Relaxed surfaces of ZnBeTe2 (Pmc21)

Miller indices refer to the conventional cell with roughly a = 4.1 Å, b = 7.2 Å, c = 6.8 Å. A slab's termination, or an adsorbate's site, needn't be the most stable one. Unless it was free, the lattice is the bulk crystal's, which may come from another functional.

A (100) slab (6 Be, 12 Te and 6 Zn atoms), relaxed in r2SCAN with the first 8 atoms held:
24
Lattice="6.8429 0 0 0 7.2055 0 0 0 24.6055" pbc="T T F"
Te 4.45 1.09 11.268
Be 0.075 1.165 11.268
Be 3.496 6.04 11.268
Te 1.028 6.115 11.268
Te 0.836 2.306 13.337
Zn 3.474 2.377 13.337
Zn 0.052 4.828 13.337
Te 4.257 4.899 13.337
Te 4.462 1.124 6.95
Te 1.041 6.082 6.95
Be 6.701 0.795 7.67
Be 3.28 6.411 7.67
Zn 3.512 2.305 9.098
Zn 0.091 4.901 9.098
Te 0.851 2.331 9.228
Te 4.272 4.875 9.228
Te 4.445 1.08 15.429
Be 0.082 1.196 15.432
Be 3.503 6.01 15.432
Te 1.023 6.126 15.429
Zn 3.196 2.741 16.979
Zn 6.618 4.465 16.979
Te 0.771 2.186 17.554
Te 4.193 5.019 17.554

A (110) slab (6 Be, 12 Te and 6 Zn atoms), relaxed in r2SCAN:
24
Lattice="6.8429 0 0 0 8.3092 0 0 0 22.7282" pbc="T T F"
Te 1.033 0.102 7.05
Te 0.755 4.036 6.992
Zn 3.157 4.138 7.713
Be 3.224 0.014 7.822
Te 4.506 1.985 8.243
Be 0.2 2.041 8.297
Zn 0.215 6.249 8.287
Te 4.348 6.31 8.487
Te 0.893 2.004 10.693
Zn 3.539 2.066 10.755
Te 1.088 6.319 10.798
Be 3.558 6.268 10.853
Te 4.51 8.238 11.93
Be 0.137 8.29 11.875
Zn 0.117 4.183 11.973
Te 4.314 4.244 12.035
Te 0.926 8.247 14.241
Zn 3.637 -0.001 14.441
Be 3.621 4.208 14.431
Te 1.085 4.263 14.485
Be 6.646 6.235 14.907
Zn 6.579 2.111 15.015
Te 4.176 2.212 15.736
Te 4.455 6.146 15.679

A (120) slab (8 Be, 16 Te and 8 Zn atoms), relaxed in r2SCAN:
32
Lattice="6.8429 0 0 0 10.9735 0 0 0 24.1691" pbc="T T F"
Te 1.073 0.959 7.014
Te 4.236 9.325 7.546
Be 3.273 0.508 7.741
Zn 6.691 9.917 7.988
Te 0.788 4.644 8.253
Te 4.526 2.292 8.749
Be 0.213 2.35 8.847
Zn 3.207 4.511 8.946
Be 3.549 8.666 9.806
Te 1.072 8.65 9.892
Zn 0.135 6.183 10.24
Te 4.324 6.356 10.368
Te 0.908 1.498 11.102
Zn 3.558 1.573 11.157
Te 4.506 10.126 11.542
Be 0.139 10.151 11.59
Te 1.084 5.578 12.627
Be 3.561 5.554 12.579
Zn 0.137 3.158 13.012
Te 4.33 3.233 13.067
Te 0.903 9.349 13.801
Zn 3.556 9.522 13.929
Te 4.493 7.055 14.277
Be 0.127 7.038 14.363
Zn 6.628 0.22 15.224
Be 3.634 2.381 15.322
Te 1.104 2.44 15.42
Te 4.209 0.087 15.916
Zn 3.269 5.787 16.181
Be 6.695 4.223 16.428
Te 0.814 6.38 16.623
Te 4.494 3.772 17.155

A (130) slab (10 Be, 20 Te and 10 Zn atoms), relaxed in r2SCAN:
40
Lattice="6.8429 0 0 0 14.3541 0 0 0 22.7607" pbc="T T F"
Te 0.829 1.11 7.038
Te 4.496 13.034 6.979
Te 4.237 5.885 7.196
Te 1.083 8.559 7.161
Zn 3.277 0.803 7.701
Zn 6.689 6.395 7.733
Be 6.69 13.434 7.744
Be 3.292 7.977 7.794
Be 0.156 9.5 9.219
Te 4.507 9.522 9.162
Zn 3.56 12.005 9.198
Zn 0.128 2.32 9.256
Be 3.557 4.809 9.296
Te 0.898 11.882 9.254
Te 4.325 2.438 9.418
Te 1.077 4.793 9.362
Be 0.141 5.931 11.324
Te 4.505 5.904 11.283
Te 0.895 8.311 11.292
Zn 3.541 8.351 11.322
Be 3.562 1.227 11.437
Zn 0.12 13.161 11.439
Te 1.083 1.254 11.478
Te 4.316 13.201 11.469
Te 0.903 4.72 13.342
Te 4.499 2.365 13.399
Be 0.135 2.349 13.465
Zn 3.549 4.838 13.505
Te 4.32 9.63 13.507
Be 3.578 12.012 13.541
Zn 0.139 9.507 13.563
Te 1.086 11.99 13.598
Zn 3.268 0.763 15.028
Be 3.269 8.078 15.017
Be 6.714 13.535 14.967
Zn 6.699 6.355 15.06
Te 0.816 1.273 15.565
Te 4.504 12.954 15.599
Te 4.25 6.048 15.723
Te 1.074 8.478 15.782

A (100) slab (12 Be, 24 Te and 12 Zn atoms), relaxed in r2SCAN:
48
Lattice="6.8429 0 0 0 14.4109 0 0 0 26.6746" pbc="T T F"
Te 0.805 9.394 7.072
Te 4.227 12.222 7.072
Zn 3.219 9.955 7.662
Zn 6.64 11.662 7.662
Te 4.472 1.204 9.005
Te 1.051 6.001 9.005
Te 4.512 8.235 9.134
Te 1.091 13.381 9.134
Be 0.198 8.284 9.167
Be 3.619 13.332 9.167
Be 6.667 0.894 9.746
Be 3.246 6.311 9.746
Zn 3.545 2.303 11.166
Zn 0.124 4.903 11.166
Te 0.894 9.495 11.234
Te 4.316 12.121 11.234
Te 0.885 2.332 11.332
Te 4.306 4.874 11.332
Zn 3.544 9.584 11.255
Zn 0.122 12.033 11.255
Te 4.498 1.1 13.329
Te 1.076 6.105 13.329
Te 4.498 8.306 13.346
Be 0.129 8.371 13.292
Be 3.55 13.245 13.292
Te 1.076 13.311 13.346
Be 0.129 1.166 13.382
Be 3.55 6.04 13.382
Te 0.885 9.537 15.343
Te 4.306 12.079 15.343
Te 0.894 2.29 15.441
Zn 3.544 2.378 15.42
Zn 0.122 4.827 15.42
Te 4.316 4.916 15.441
Zn 3.545 9.508 15.508
Zn 0.124 12.108 15.508
Be 6.667 8.099 16.929
Be 3.246 13.517 16.929
Te 4.512 1.03 17.54
Be 0.198 1.079 17.508
Be 3.619 6.126 17.508
Te 1.091 6.176 17.54
Te 4.472 8.41 17.67
Te 1.051 13.207 17.67
Zn 3.219 2.749 19.012
Zn 6.64 4.456 19.012
Te 0.805 2.189 19.603
Te 4.227 5.016 19.603
